Relaxed surfaces of Cs2GePb (I-4c2)

Miller indices refer to the conventional cell with roughly a = 12.0 Å, c = 19.6 Å. A slab's termination, or an adsorbate's site, needn't be the most stable one. Unless it was free, the lattice is the bulk crystal's, which may come from another functional.

A (112) slab (32 Cs, 16 Ge and 16 Pb atoms), relaxed in r2SCAN with the first 18 atoms held:
64
Lattice="12.9792 0 0 0 17.0079 0 0 0 29.2288" pbc="T T F"
Pb 7.028 14.236 12.439
Cs 11.598 4.252 12.995
Ge 12.844 8.213 12.953
Cs 4.997 8.504 13.123
Pb 6.34 4.682 13.232
Cs 1.152 11.742 13.598
Cs 7.785 0.904 13.867
Cs 3.704 1.974 14.614
Cs 10.193 10.613 14.614
Cs 10.193 14.899 14.614
Cs 3.704 15.034 14.614
Cs 12.602 0.904 15.362
Cs 6.255 11.742 15.631
Pb 1.067 4.682 15.997
Cs 2.411 8.504 16.105
Cs 8.789 4.252 16.234
Ge 7.543 8.213 16.276
Pb 0.379 14.236 16.79
Cs 2.599 3.092 8.831
Cs 9.523 8.926 8.807
Cs 11.456 2.99 9.229
Cs 4.644 9.382 9.204
Pb 6.526 13.184 9.482
Cs 8.33 0.032 9.686
Cs 1.488 12.593 9.654
Ge 0.004 16.704 9.832
Pb 5.858 5.693 10.298
Cs 3.756 16.141 10.46
Ge 12.491 7.342 10.554
Cs 10.591 13.639 10.572
Pb 8.301 3.969 10.947
Pb 5.542 2.691 11.012
Ge 1.512 8.874 11.098
Ge 12.119 9.846 11.099
Ge 0.813 1.304 11.706
Pb 7.559 11.26 11.674
Ge 11.428 0.287 11.82
Pb 4.683 12.36 11.85
Cs 2.33 5.445 12.238
Ge 0.494 15.793 12.207
Cs 9.079 7.526 12.466
Cs 11.317 7.503 16.549
Cs 5.008 5.278 16.767
Ge 7.041 15.594 16.89
Ge 9.064 0.129 17.305
Pb 2.753 12.417 17.339
Ge 6.684 1.095 17.416
Pb 12.864 11.278 17.591
Ge 5.773 8.708 18.089
Pb 12.084 3.951 18.314
Ge 8.125 9.711 18.298
Pb 2.03 3.005 18.46
Ge 7.794 7.171 18.609
Cs 9.864 13.526 18.747
Pb 1.315 5.984 18.849
Cs 3.79 16.453 18.909
Ge 7.516 16.49 19.264
Cs 12.101 0.074 19.528
Cs 5.928 12.733 19.532
Pb 0.953 13.292 19.722
Cs 8.662 2.809 19.941
Cs 2.598 9.673 20
Cs 10.911 8.436 20.289
Cs 4.823 5.914 20.595

A (100) slab (32 Cs, 16 Ge and 16 Pb atoms), relaxed in r2SCAN with the first 24 atoms held:
64
Lattice="12.0264 0 0 0 19.6106 0 0 0 28.2506" pbc="T T F"
Ge 11.342 8.892 12.215
Ge 0.685 18.697 12.215
Cs 10.631 4.903 12.514
Pb 6.756 5.989 12.47
Cs 1.396 14.708 12.514
Pb 5.271 15.794 12.47
Cs 4.498 0 12.634
Cs 7.529 9.805 12.634
Cs 2.929 7.496 12.769
Cs 9.098 17.301 12.769
Cs 1.651 2.309 14.047
Cs 10.376 12.115 14.047
Cs 7.664 2.309 14.203
Cs 4.362 12.115 14.203
Cs 8.942 7.496 15.481
Cs 3.084 17.301 15.481
Cs 10.511 0 15.616
Cs 1.516 9.805 15.616
Cs 4.618 4.903 15.736
Cs 7.409 14.708 15.736
Pb 0.743 5.989 15.781
Pb 11.284 15.794 15.781
Ge 5.328 8.892 16.035
Ge 6.698 18.697 16.035
Cs 3.562 2.947 8.503
Cs 8.464 12.752 8.503
Cs 10.782 2.685 8.767
Cs 1.244 12.491 8.767
Cs 9.239 7.549 9.442
Cs 2.787 17.354 9.442
Cs 4.076 9.699 9.479
Cs 7.95 19.504 9.479
Pb 5.34 6.129 9.735
Pb 6.687 15.934 9.735
Ge 0.566 9.04 9.987
Ge 11.46 18.845 9.987
Pb 7.293 3.799 10.275
Pb 4.733 13.605 10.275
Ge 1.214 1.001 10.611
Ge 10.812 10.806 10.611
Ge 10.975 0.929 11.876
Pb 4.614 3.954 11.856
Ge 1.051 10.735 11.876
Pb 7.412 13.76 11.856
Ge 4.962 0.929 16.375
Pb 10.628 3.954 16.395
Ge 7.064 10.735 16.375
Pb 1.399 13.76 16.395
Ge 7.227 1.001 17.64
Ge 4.799 10.806 17.64
Pb 1.28 3.799 17.976
Pb 10.746 13.605 17.976
Ge 6.579 9.04 18.264
Ge 5.447 18.845 18.264
Pb 11.353 6.129 18.516
Pb 0.673 15.934 18.516
Cs 3.226 7.549 18.809
Cs 10.09 9.699 18.772
Cs 8.8 17.354 18.809
Cs 1.937 19.504 18.772
Cs 4.769 2.685 19.483
Cs 7.257 12.491 19.483
Cs 9.575 2.947 19.748
Cs 2.451 12.752 19.748

A (112) slab (32 Cs, 16 Ge and 16 Pb atoms), relaxed in r2SCAN with the first 20 atoms held:
64
Lattice="12.9792 0 0 0 17.0079 0 0 0 28.4816" pbc="T T F"
Ge 6.071 7.244 12.221
Cs 7.908 13.77 12.233
Cs 1.706 16.104 12.335
Pb 12.6 5.732 12.439
Cs 4.19 12.756 12.995
Ge 5.437 16.717 12.953
Cs 10.569 0 13.123
Pb 11.912 13.186 13.232
Cs 6.724 3.238 13.598
Cs 0.377 9.408 13.867
Cs 2.786 2.109 14.614
Cs 2.786 6.395 14.614
Cs 9.275 6.53 14.614
Cs 9.275 10.478 14.614
Cs 5.195 9.408 15.362
Cs 11.827 3.238 15.631
Pb 6.639 13.186 15.997
Cs 7.982 0 16.105
Cs 1.382 12.756 16.234
Ge 0.135 16.717 16.276
Cs 6.31 16.707 7.559
Cs 1.982 14.756 8.267
Cs 2.149 2.177 8.389
Cs 8.257 11.448 8.659
Cs 10.423 0.912 9.237
Cs 4.146 11.216 9.185
Pb 12.137 4.729 9.458
Cs 7.106 4.235 9.613
Cs 0.894 8.506 9.63
Ge 5.642 8.061 9.812
Pb 11.459 14.145 10.28
Cs 9.374 7.643 10.503
Ge 5.034 15.662 10.651
Cs 3.262 5.269 10.778
Ge 4.736 1.216 10.91
Ge 7.092 0.201 11.04
Pb 11.1 11.161 11.02
Pb 0.907 12.34 11.015
Ge 6.423 9.73 11.649
Pb 0.15 2.788 11.68
Pb 10.267 3.879 11.793
Ge 4.054 8.739 11.758
Ge 12.648 7.073 16.825
Pb 5.972 5.778 16.88
Ge 1.686 8.653 17.244
Pb 8.398 3.909 17.284
Ge 12.256 9.561 17.374
Pb 5.52 2.801 17.497
Cs 10.636 13.589 17.456
Ge 11.207 0.335 17.807
Pb 4.621 12.375 18.137
Ge 0.598 1.335 18.257
Pb 7.503 11.202 18.294
Cs 3.728 16.347 18.291
Ge 0.163 15.938 18.784
Cs 2.478 4.868 18.853
Cs 9.412 7.859 18.974
Pb 7.046 14.079 19.006
Ge 0.182 7.956 19.197
Cs 11.473 4.161 19.602
Cs 4.646 8.539 19.556
Pb 6.659 4.641 19.72
Cs 1.078 11.364 20.034
Cs 8.313 0.828 20.077

A (112) slab (32 Cs, 16 Ge and 16 Pb atoms), relaxed in r2SCAN with the first 20 atoms held:
64
Lattice="12.9792 0 0 0 17.0079 0 0 0 28.4816" pbc="T T F"
Ge 6.071 7.244 12.221
Cs 7.908 13.77 12.233
Cs 1.706 16.104 12.335
Pb 12.6 5.732 12.439
Cs 4.19 12.756 12.995
Ge 5.437 16.717 12.953
Cs 10.569 0 13.123
Pb 11.912 13.186 13.232
Cs 6.724 3.238 13.598
Cs 0.377 9.408 13.867
Cs 2.786 2.109 14.614
Cs 2.786 6.395 14.614
Cs 9.275 6.53 14.614
Cs 9.275 10.478 14.614
Cs 5.195 9.408 15.362
Cs 11.827 3.238 15.631
Pb 6.639 13.186 15.997
Cs 7.982 0 16.105
Cs 1.382 12.756 16.234
Ge 0.135 16.717 16.276
Cs 6.296 16.685 7.552
Cs 1.975 14.767 8.256
Cs 2.161 2.183 8.392
Cs 8.253 11.438 8.665
Cs 10.406 0.92 9.229
Cs 4.151 11.233 9.191
Pb 12.137 4.733 9.46
Cs 7.099 4.235 9.618
Cs 0.9 8.512 9.626
Ge 5.644 8.064 9.812
Pb 11.457 14.154 10.287
Cs 9.373 7.639 10.502
Ge 5.029 15.661 10.651
Cs 3.265 5.272 10.78
Ge 4.735 1.215 10.913
Ge 7.09 0.199 11.037
Pb 11.107 11.163 11.013
Pb 0.909 12.352 11.015
Ge 6.424 9.732 11.65
Pb 0.145 2.782 11.673
Pb 10.265 3.878 11.789
Ge 4.055 8.742 11.757
Ge 12.652 7.063 16.832
Pb 5.988 5.801 16.903
Ge 1.674 8.662 17.241
Pb 8.386 3.899 17.278
Ge 12.246 9.558 17.376
Pb 5.521 2.803 17.505
Cs 10.598 13.597 17.467
Ge 11.213 0.352 17.824
Pb 4.612 12.35 18.135
Cs 3.73 16.342 18.247
Ge 0.552 1.324 18.329
Pb 7.459 11.189 18.318
Ge 0.208 15.881 18.71
Cs 2.48 4.877 18.847
Cs 9.402 7.86 18.966
Pb 7.038 14.103 18.962
Ge 0.175 7.953 19.198
Cs 11.457 4.189 19.607
Cs 4.61 8.534 19.586
Pb 6.651 4.657 19.725
Cs 1.056 11.37 20.025
Cs 8.276 0.858 20.079

A (110) slab (32 Cs, 16 Ge and 16 Pb atoms), relaxed in r2SCAN with the first 32 atoms held:
64
Lattice="12.9792 0 0 -1.8358 12.8488 0 0 0 33.5229" pbc="T T F"
Cs 8.358 9.637 12.612
Cs 9.275 3.212 12.747
Ge 12.098 0.379 13.461
Ge 6.453 6.046 13.461
Cs 5.195 2.465 13.817
Cs 0.377 3.959 13.817
Ge 1.516 0.353 14.429
Ge 4.056 6.071 14.429
Cs 0.575 8.146 14.72
Cs 3.161 11.128 14.72
Ge 5.707 7.975 15.011
Ge 11.008 11.298 15.011
Cs 9.438 7.358 15.624
Cs 7.277 11.915 15.624
Ge 12.48 0.819 15.98
Ge 6.071 5.606 15.98
Cs 9.275 3.212 16.694
Cs 2.786 3.212 16.829
Pb 5.951 1.036 17.492
Pb -0.379 5.388 17.492
Cs 3.235 7.255 17.958
Cs 0.501 12.018 17.958
Pb -0.768 8.254 18.542
Pb 4.504 11.019 18.542
Cs 6.953 8.017 18.972
Cs 9.762 11.256 18.972
Pb 8.28 0.407 19.402
Pb 10.271 6.017 19.402
Cs 11.827 2.196 19.986
Cs 6.724 4.229 19.986
Pb 5.387 0.387 20.453
Pb 0.184 6.038 20.453
Cs 1.868 9.637 7.857
Pb 11.525 7.597 9.028
Pb 5.191 11.676 9.028
Cs 10.285 0.763 9.449
Cs 8.266 5.661 9.449
Pb 6.519 1.761 9.846
Pb 12.032 4.663 9.846
Cs 1.421 1.619 10.668
Cs 4.151 4.805 10.668
Pb 0.956 6.877 10.831
Pb 2.78 12.396 10.831
Cs 4.363 8.719 11.664
Cs -0.627 10.555 11.664
Pb 11.08 6.732 11.991
Pb 5.635 12.541 11.991
Cs 2.786 3.212 21.342
Cs 1.868 9.637 21.478
Ge 4.945 6.829 21.911
Ge -1.21 12.445 21.911
Cs 10.677 8.899 22.166
Cs 6.038 10.375 22.166
Ge 7.403 6.887 22.687
Ge 9.312 12.386 22.687
Cs 8.04 1.64 23.275
Cs 10.511 4.784 23.275
Ge 12.706 1.407 23.555
Ge 5.845 5.018 23.555
Cs 3.146 0.474 24.354
Cs 2.426 5.951 24.354
Ge 5.55 7.436 24.365
Ge 11.165 11.837 24.365
Cs 8.358 9.637 25.54

A (211) slab (32 Cs, 16 Ge and 16 Pb atoms), relaxed in r2SCAN with the first 26 atoms held:
64
Lattice="12.9792 0 0 -3.7359 21.0659 0 0 0 28.7127" pbc="T T F"
Pb 0.768 5.662 12.102
Cs 9.744 4.512 12.232
Pb 9.428 10.99 12.365
Ge 7.728 17.838 12.675
Cs 3.217 8.581 12.92
Cs -0.95 13.843 12.899
Pb 8.475 8.191 13.218
Pb 6.535 10.585 13.334
Ge 6.908 2.204 13.377
Cs 2.988 12.457 13.522
Ge -2.855 17.471 13.572
Cs 4.049 19.523 14.088
Cs -0.501 8.87 14.155
Cs 8.091 14.317 14.343
Cs 3.541 3.663 14.41
Pb 1.651 16.16 14.646
Cs 8.866 20.891 14.691
Ge 8.923 2.004 14.984
Ge 7.272 3.981 15.219
Pb 8.864 10.39 15.336
Cs -0.032 19.775 15.369
Cs -0.575 4.019 15.555
Pb 4.544 15.718 15.599
Ge 6.526 1.59 15.859
Cs 5.702 7.833 16.25
Ge 1.971 7.022 16.561
Cs 2.036 7.727 8.705
Ge 0.891 11.208 8.659
Cs 1.649 0.515 9.188
Cs -2.017 13.133 9.199
Pb -0.3 4.245 9.5
Cs 6.424 10.773 9.583
Cs 11.306 8.381 10.03
Ge 2.987 11.095 10.088
Ge 1.492 13.165 10.196
Pb 2.669 4.035 10.304
Cs -0.086 17.186 11.129
Cs 10.499 0.296 11.229
Ge 0.689 10.915 11.228
Cs 5.128 15.34 11.403
Ge 9.321 16.288 11.406
Ge -3.27 18.843 11.433
Cs 5.962 5.332 11.67
Pb 0.519 2.642 12.06
Cs 7.761 17.558 16.539
Ge 2.351 9.535 16.651
Cs -0.683 11.78 16.803
Cs 10.076 7.145 16.924
Cs 5.266 11.884 17.029
Pb 2.206 14.44 17.201
Cs -1.157 16.541 17.302
Pb 2.685 17.467 17.318
Pb 1.909 1.636 17.475
Cs 5.237 20.369 18.025
Ge 0.475 8.472 18.071
Cs 4.493 4.291 18.176
Cs 8.769 3.226 18.344
Pb -2.911 20.014 18.613
Pb 12.083 1.516 18.723
Ge 2.941 8.054 18.699
Cs 0.916 20.558 19.358
Cs 0.824 5.144 19.804
Cs 2.055 11.211 19.928
Pb 1.506 1.24 20.583
